Relaxed structures from a DFT study of AlMe2Cl adsorbed on bare Pt(111)

They can include metastable forms and reference structures, such as a clean host or a free molecule. Learned potentials proposed many of the starting structures, and made any amorphous part.

A slab (AlC2ClH6Pt64), relaxed in r2SCAN+rVV10 with the first 32 atoms held:
74
Lattice="11.1024 0 0 -5.5512 9.615 0 0 0 28" pbc="T T F"
Pt 0 1.603 5
Pt 2.776 1.603 5
Pt 5.551 1.603 5
Pt 8.327 1.603 5
Pt -1.388 4.006 5
Pt 1.388 4.006 5
Pt 4.163 4.006 5
Pt 6.939 4.006 5
Pt -2.776 6.41 5
Pt 0 6.41 5
Pt 2.776 6.41 5
Pt 5.551 6.41 5
Pt -4.163 8.814 5
Pt -1.388 8.814 5
Pt 1.388 8.814 5
Pt 4.163 8.814 5
Pt 1.388 0.801 7.266
Pt 4.163 0.801 7.266
Pt 6.939 0.801 7.266
Pt 9.715 0.801 7.266
Pt 0 3.205 7.266
Pt 2.776 3.205 7.266
Pt 5.551 3.205 7.266
Pt 8.327 3.205 7.266
Pt -1.388 5.609 7.266
Pt 1.388 5.609 7.266
Pt 4.163 5.609 7.266
Pt 6.939 5.609 7.266
Pt -2.776 8.012 7.266
Pt 0 8.012 7.266
Pt 2.776 8.012 7.266
Pt 5.551 8.012 7.266
Pt 5.553 0.001 9.495
Pt 8.346 0.005 9.501
Pt -1.383 2.406 9.487
Pt 1.393 2.403 9.498
Pt 4.175 2.403 9.492
Pt 6.952 2.417 9.501
Pt 0.002 4.813 9.498
Pt 2.787 4.814 9.501
Pt 5.569 4.821 9.501
Pt 1.394 7.222 9.493
Pt 4.184 7.219 9.502
Pt -2.779 4.85 9.551
Pt -4.127 7.232 9.64
Pt -1.404 7.209 9.556
Pt -5.516 9.591 9.551
Pt -2.786 9.602 9.556
Pt -0.004 1.633 11.766
Pt 2.82 1.647 11.764
Pt 5.581 1.615 11.79
Pt 8.343 1.612 11.793
Pt -1.364 3.987 11.766
Pt 1.406 4.017 11.779
Pt 4.176 4.003 11.783
Pt 6.947 3.989 11.793
Pt 0.06 6.426 11.764
Pt 2.779 6.422 11.783
Pt 5.488 6.374 11.797
Pt 1.413 8.833 11.79
Pt 4.152 8.829 11.793
Pt -1.322 8.852 11.789
Pt -2.686 6.389 12.062
Pt -4.137 8.902 12.063
Al 6.69 7.067 13.715
H 2.007 0.78 14.112
C -2.188 6.185 14.107
H -1.096 6.161 14.113
C -4.067 9.436 14.107
H -2.566 5.25 14.522
H -5.065 9.573 14.523
H -2.434 7.017 14.784
H -3.466 8.809 14.784
Cl 5.927 6.627 15.619

A slab (AlC2ClH6Pt64), relaxed in r2SCAN+rVV10 with the first 32 atoms held:
74
Lattice="11.1024 0 0 -5.5512 9.615 0 0 0 28" pbc="T T F"
Pt 0 1.603 5
Pt 2.776 1.603 5
Pt 5.551 1.603 5
Pt 8.327 1.603 5
Pt -1.388 4.006 5
Pt 1.388 4.006 5
Pt 4.163 4.006 5
Pt 6.939 4.006 5
Pt -2.776 6.41 5
Pt 0 6.41 5
Pt 2.776 6.41 5
Pt 5.551 6.41 5
Pt -4.163 8.814 5
Pt -1.388 8.814 5
Pt 1.388 8.814 5
Pt 4.163 8.814 5
Pt 1.388 0.801 7.266
Pt 4.163 0.801 7.266
Pt 6.939 0.801 7.266
Pt 9.715 0.801 7.266
Pt 0 3.205 7.266
Pt 2.776 3.205 7.266
Pt 5.551 3.205 7.266
Pt 8.327 3.205 7.266
Pt -1.388 5.609 7.266
Pt 1.388 5.609 7.266
Pt 4.163 5.609 7.266
Pt 6.939 5.609 7.266
Pt -2.776 8.012 7.266
Pt 0 8.012 7.266
Pt 2.776 8.012 7.266
Pt 5.551 8.012 7.266
Pt 0 0.011 9.487
Pt 2.814 -0.001 9.542
Pt 8.289 -0.001 9.542
Pt -1.391 2.411 9.491
Pt 1.392 2.411 9.491
Pt 4.171 2.409 9.498
Pt 6.931 2.409 9.498
Pt -2.771 4.827 9.501
Pt 0 4.83 9.486
Pt 2.771 4.827 9.501
Pt 5.551 4.819 9.502
Pt -4.158 7.224 9.504
Pt 4.158 7.224 9.504
Pt -1.382 7.249 9.571
Pt 1.382 7.249 9.572
Pt 0 9.595 9.638
Pt 0 1.631 11.786
Pt 2.756 1.669 11.765
Pt 5.551 1.674 11.79
Pt 8.347 1.669 11.765
Pt -1.386 4.025 11.779
Pt 1.385 4.025 11.779
Pt 4.164 4.042 11.785
Pt 6.939 4.042 11.785
Pt 0 6.35 11.807
Pt -2.796 6.419 11.794
Pt 2.796 6.419 11.795
Pt 5.551 6.433 11.787
Pt -4.191 8.844 11.764
Pt 4.191 8.844 11.764
Pt -1.459 8.89 12.073
Pt 1.459 8.89 12.072
Al 0.001 7.735 13.725
H 3.03 0.472 14.119
H 8.065 0.476 14.119
C -1.892 9.194 14.117
C 1.888 9.196 14.117
H -2.456 8.366 14.548
H 2.456 8.371 14.548
H -1.053 9.46 14.779
H 1.05 9.459 14.779
Cl 0 6.861 15.633

A slab (AlC2ClH6Pt64), relaxed in r2SCAN+rVV10 with the first 32 atoms held:
74
Lattice="11.1024 0 0 -5.5512 9.615 0 0 0 28" pbc="T T F"
Pt 0 1.603 5
Pt 2.776 1.603 5
Pt 5.551 1.603 5
Pt 8.327 1.603 5
Pt -1.388 4.006 5
Pt 1.388 4.006 5
Pt 4.163 4.006 5
Pt 6.939 4.006 5
Pt -2.776 6.41 5
Pt 0 6.41 5
Pt 2.776 6.41 5
Pt 5.551 6.41 5
Pt -4.163 8.814 5
Pt -1.388 8.814 5
Pt 1.388 8.814 5
Pt 4.163 8.814 5
Pt 1.388 0.801 7.266
Pt 4.163 0.801 7.266
Pt 6.939 0.801 7.266
Pt 9.715 0.801 7.266
Pt 0 3.205 7.266
Pt 2.776 3.205 7.266
Pt 5.551 3.205 7.266
Pt 8.327 3.205 7.266
Pt -1.388 5.609 7.266
Pt 1.388 5.609 7.266
Pt 4.163 5.609 7.266
Pt 6.939 5.609 7.266
Pt -2.776 8.012 7.266
Pt 0 8.012 7.266
Pt 2.776 8.012 7.266
Pt 5.551 8.012 7.266
Pt 8.334 0.001 9.495
Pt -1.374 2.407 9.497
Pt 1.394 2.401 9.49
Pt 4.169 2.406 9.5
Pt 6.952 2.405 9.494
Pt -2.762 4.825 9.501
Pt 0.001 4.834 9.518
Pt 2.782 4.812 9.503
Pt 5.563 4.815 9.503
Pt -4.146 7.219 9.51
Pt 1.381 7.21 9.534
Pt 4.173 7.22 9.5
Pt -5.529 9.614 9.505
Pt -1.367 7.243 9.61
Pt -2.744 9.598 9.557
Pt -0.01 9.606 9.55
Pt 0.016 1.609 11.792
Pt 2.769 1.636 11.773
Pt 5.595 1.649 11.759
Pt 8.356 1.611 11.79
Pt -1.387 3.984 11.772
Pt 1.416 3.997 11.768
Pt 4.186 4.021 11.784
Pt 6.955 4.013 11.786
Pt -2.802 6.378 11.82
Pt 2.82 6.42 11.781
Pt 5.561 6.422 11.79
Pt -4.166 8.826 11.805
Pt 1.444 8.848 11.781
Pt 4.189 8.826 11.791
Pt 0.051 6.398 11.884
Pt -1.362 8.895 12.075
Al -1.935 7.193 13.903
H 5.001 0.793 14.061
C -1.18 9.514 14.08
Cl 0.028 6.215 14.38
H 3.403 0.169 14.502
H -0.639 8.819 14.739
H -3.967 7.892 15.253
C -3.112 7.238 15.446
H -3.504 6.236 15.64
H -2.603 7.585 16.348

A slab (AlC2ClH6Pt64), relaxed in r2SCAN+rVV10 with the first 32 atoms held:
74
Lattice="11.1024 0 0 -5.5512 9.615 0 0 0 28" pbc="T T F"
Pt 0 1.603 5
Pt 2.776 1.603 5
Pt 5.551 1.603 5
Pt 8.327 1.603 5
Pt -1.388 4.006 5
Pt 1.388 4.006 5
Pt 4.163 4.006 5
Pt 6.939 4.006 5
Pt -2.776 6.41 5
Pt 0 6.41 5
Pt 2.776 6.41 5
Pt 5.551 6.41 5
Pt -4.163 8.814 5
Pt -1.388 8.814 5
Pt 1.388 8.814 5
Pt 4.163 8.814 5
Pt 1.388 0.801 7.266
Pt 4.163 0.801 7.266
Pt 6.939 0.801 7.266
Pt 9.715 0.801 7.266
Pt 0 3.205 7.266
Pt 2.776 3.205 7.266
Pt 5.551 3.205 7.266
Pt 8.327 3.205 7.266
Pt -1.388 5.609 7.266
Pt 1.388 5.609 7.266
Pt 4.163 5.609 7.266
Pt 6.939 5.609 7.266
Pt -2.776 8.012 7.266
Pt 0 8.012 7.266
Pt 2.776 8.012 7.266
Pt 5.551 8.012 7.266
Pt 1.378 2.401 9.502
Pt 4.146 2.422 9.521
Pt 6.929 2.395 9.503
Pt 9.707 2.395 9.504
Pt -0.004 4.8 9.496
Pt 5.531 4.8 9.532
Pt 8.317 4.806 9.498
Pt -1.396 7.208 9.494
Pt 1.403 7.186 9.541
Pt 6.916 7.203 9.496
Pt -2.789 9.61 9.498
Pt -0.011 9.603 9.49
Pt 2.769 9.602 9.507
Pt 5.533 9.597 9.506
Pt 2.782 4.821 9.606
Pt 4.128 7.187 9.581
Pt -0.029 1.578 11.791
Pt 2.733 1.566 11.784
Pt 5.537 1.568 11.771
Pt 8.311 1.585 11.79
Pt -1.416 3.985 11.785
Pt 1.329 3.966 11.785
Pt 6.947 3.979 11.773
Pt -2.8 6.402 11.781
Pt -0.067 6.397 11.756
Pt 5.581 6.41 11.818
Pt -4.182 8.8 11.787
Pt -1.419 8.804 11.789
Pt 1.344 8.827 11.771
Pt 4.147 8.818 11.811
Pt 4.135 3.947 11.889
Pt 2.685 6.436 12.083
Al 4.453 6.102 13.909
H 0.963 6.515 14.062
C 2.055 6.584 14.087
Cl 4.34 3.911 14.382
H 2.323 7.549 14.52
H 2.369 5.754 14.735
H 4.861 8.216 15.255
C 4.987 7.148 15.455
H 6.045 6.976 15.665
H 4.415 6.89 16.35

The free adsorbate (AlC2ClH6), relaxed in r2SCAN+rVV10:
10
AlC2ClH6
Al -0.497 -0.295 0.191
C -0.612 1.625 -0.04
H -1.448 1.895 -0.69
H 0.297 2.058 -0.461
H -0.802 2.118 0.918
C 1.072 -1.377 -0.153
H 1.874 -1.125 0.548
H 1.473 -1.188 -1.153
H 0.879 -2.447 -0.061
Cl -2.234 -1.265 0.899

A slab (AlC2ClH6Pt64), relaxed in rev-vdW-DF2 with the first 32 atoms held:
74
Lattice="11.1835 0 0 -5.5917 9.6852 0 0 0 28.2044" pbc="T T F"
Pt 0 1.615 5.037
Pt 2.796 1.615 5.037
Pt 5.591 1.615 5.037
Pt 8.388 1.615 5.037
Pt -1.398 4.035 5.037
Pt 1.398 4.035 5.037
Pt 4.193 4.035 5.037
Pt 6.99 4.035 5.037
Pt -2.796 6.457 5.037
Pt 0 6.457 5.037
Pt 2.796 6.457 5.037
Pt 5.592 6.457 5.037
Pt -4.193 8.878 5.037
Pt -1.398 8.878 5.037
Pt 1.398 8.878 5.037
Pt 4.193 8.878 5.037
Pt 1.398 0.807 7.319
Pt 4.193 0.807 7.319
Pt 6.99 0.807 7.319
Pt 9.786 0.807 7.319
Pt 0 3.228 7.319
Pt 2.796 3.228 7.319
Pt 5.592 3.228 7.319
Pt 8.388 3.228 7.319
Pt -1.398 5.65 7.319
Pt 1.398 5.65 7.319
Pt 4.193 5.65 7.319
Pt 6.99 5.65 7.319
Pt -2.796 8.07 7.319
Pt 0 8.07 7.319
Pt 2.796 8.07 7.319
Pt 5.592 8.07 7.319
Pt 5.593 0 9.565
Pt 8.405 0.004 9.572
Pt -1.395 2.422 9.556
Pt 1.401 2.417 9.565
Pt 4.203 2.417 9.561
Pt 7.002 2.434 9.572
Pt -0.002 4.847 9.565
Pt 2.806 4.848 9.57
Pt -2.803 4.887 9.62
Pt 5.609 4.851 9.566
Pt -1.418 7.261 9.622
Pt 1.4 7.274 9.561
Pt 4.21 7.274 9.566
Pt -5.557 9.657 9.62
Pt -2.808 9.669 9.622
Pt -4.156 7.286 9.722
Pt -0.011 1.637 11.845
Pt 2.836 1.654 11.843
Pt -1.383 4.015 11.845
Pt 0.055 6.472 11.843
Pt 5.618 1.623 11.873
Pt 8.399 1.62 11.876
Pt 1.408 4.041 11.858
Pt 4.197 4.022 11.865
Pt 6.994 4.021 11.881
Pt 5.503 6.405 11.856
Pt 2.786 6.466 11.865
Pt -1.341 8.911 11.87
Pt 1.419 8.896 11.873
Pt 4.184 8.889 11.881
Pt -2.7 6.434 12.183
Pt -4.165 8.972 12.183
Al 6.677 7.083 13.783
H 1.926 0.956 14.178
H -1.004 6.033 14.178
C -2.088 6.224 14.205
C -4.041 9.607 14.205
H -2.579 5.365 14.683
H -5.03 9.61 14.683
H -2.222 7.138 14.806
H -3.316 9.034 14.806
Cl 6.108 6.754 15.781

A slab (AlC2ClH6Pt64), relaxed in vdW-DF2 with the first 32 atoms held:
74
Lattice="11.6431 0 0 -5.8215 10.0832 0 0 0 29.3636" pbc="T T F"
Pt 0 1.681 5.243
Pt 2.911 1.681 5.243
Pt 5.821 1.681 5.243
Pt 8.732 1.681 5.243
Pt -1.456 4.201 5.243
Pt 1.456 4.201 5.243
Pt 4.366 4.201 5.243
Pt 7.277 4.201 5.243
Pt -2.911 6.722 5.243
Pt 0 6.722 5.243
Pt 2.911 6.722 5.243
Pt 5.821 6.722 5.243
Pt -4.366 9.243 5.243
Pt -1.456 9.243 5.243
Pt 1.456 9.243 5.243
Pt 4.366 9.243 5.243
Pt 1.456 0.84 7.62
Pt 4.366 0.84 7.62
Pt 7.277 0.84 7.62
Pt 10.188 0.84 7.62
Pt 0 3.361 7.62
Pt 2.911 3.361 7.62
Pt 5.821 3.361 7.62
Pt 8.732 3.361 7.62
Pt -1.456 5.882 7.62
Pt 1.456 5.882 7.62
Pt 4.366 5.882 7.62
Pt 7.277 5.882 7.62
Pt -2.911 8.402 7.62
Pt 0 8.402 7.62
Pt 2.911 8.402 7.62
Pt 5.821 8.402 7.62
Pt -1.436 2.531 9.945
Pt 1.466 2.508 9.948
Pt 4.385 2.515 9.939
Pt -0.005 5.056 9.949
Pt 5.862 5.059 9.946
Pt 1.461 7.581 9.939
Pt 4.403 7.588 9.947
Pt 8.771 0.012 9.963
Pt 7.308 2.547 9.963
Pt -2.923 5.124 10.031
Pt 2.936 5.056 9.957
Pt -1.491 7.567 10.043
Pt -5.756 10.03 10.031
Pt -2.924 10.048 10.043
Pt -0.003 10.08 9.957
Pt -4.303 7.598 10.233
Pt 0.012 1.694 12.328
Pt 2.999 1.737 12.308
Pt -1.436 4.201 12.328
Pt 1.475 4.211 12.324
Pt 5.677 6.636 12.335
Pt 0.095 6.769 12.309
Pt 5.89 1.704 12.365
Pt 8.775 1.703 12.369
Pt 4.388 4.176 12.354
Pt 7.314 4.209 12.392
Pt 2.902 6.751 12.354
Pt -1.357 9.297 12.398
Pt 1.511 9.288 12.365
Pt 4.393 9.268 12.392
Pt -2.723 6.714 12.939
Pt -4.276 9.406 12.938
Al 6.86 7.322 14.278
C 1.713 0.113 14.93
H 2.013 1.155 14.852
H -0.909 6.182 14.854
C -1.958 6.461 14.931
H 0.742 0.037 15.415
H -2.521 5.67 15.422
H -2.049 7.405 15.465
H -3.349 9.634 15.469
Cl 6.435 7.08 16.341
